Relaxed crystal structures

TlF (P63/mmc), relaxed in r2SCAN+rVV10:
{"group": "P6_3/mmc", "cell": {"a": 4.57, "c": 5.537}, "sites": [["Tl", "2c", "1/3", "2/3", 0.25], ["F", "2d", "1/3", "2/3", 0.75]]}

TlF (R-3c), relaxed in optB86b-vdW:
{"group": "R-3c", "cell": {"a": 13.656, "c": 5.339}, "sites": [["Tl", "18e", 0.1995, 0, 0.25], ["F", "18e", 0.8424, 0, 0.25]]}

TlF (I-43d), relaxed in r2SCAN+rVV10:
{"group": "I-43d", "cell": {"a": 8.465}, "sites": [["Tl", "12a", 0.375, 0, 0.25], ["F", "12b", 0.875, 0, 0.25]]}

TlF (P213), relaxed in r2SCAN+rVV10:
{"group": "P2_13", "cell": {"a": 5.463}, "sites": [["Tl", "4a", 0.9702, 0.9702, 0.9702], ["F", "4a", 0.5911, 0.5911, 0.5911]]}

TlF (I4/m), relaxed in r2SCAN+rVV10:
{"group": "I4/m", "cell": {"a": 8.67, "c": 5.115}, "sites": [["Tl", "8h", 0.0915, 0.2833, 0], ["F", "8h", 0.1542, 0.5579, 0]]}

TlF (R-3), relaxed in r2SCAN+rVV10:
{"group": "R-3", "cell": {"a": 11.285, "c": 8.421}, "sites": [["Tl", "18f", 0.2011, 0.2642, 0.1485], ["F", "18f", 0.1951, 0.0494, 0.1368]]}

TlF (P4/nmm), relaxed in optB86b-vdW:
{"group": "P4/nmm", "origin": 2, "cell": {"a": 4.39, "c": 4.639}, "sites": [["Tl", "2c", 0.25, 0.25, 0.2867], ["F", "2a", 0.75, 0.25, 0]]}

TlF (Pnma), relaxed in optB86b-vdW:
{"group": "Pnma", "cell": {"a": 6.529, "b": 3.803, "c": 6.971}, "sites": [["Tl", "4c", 0.2385, 0.25, 0.0686], ["F", "4c", 0.0241, 0.25, 0.6897]]}

TlF (P63/m), relaxed in r2SCAN+rVV10:
{"group": "P6_3/m", "cell": {"a": 8.004, "c": 5.079}, "sites": [["Tl", "6h", 0.3742, 0.0812, 0.25], ["F", "6h", 0.7263, 0.9377, 0.25]]}
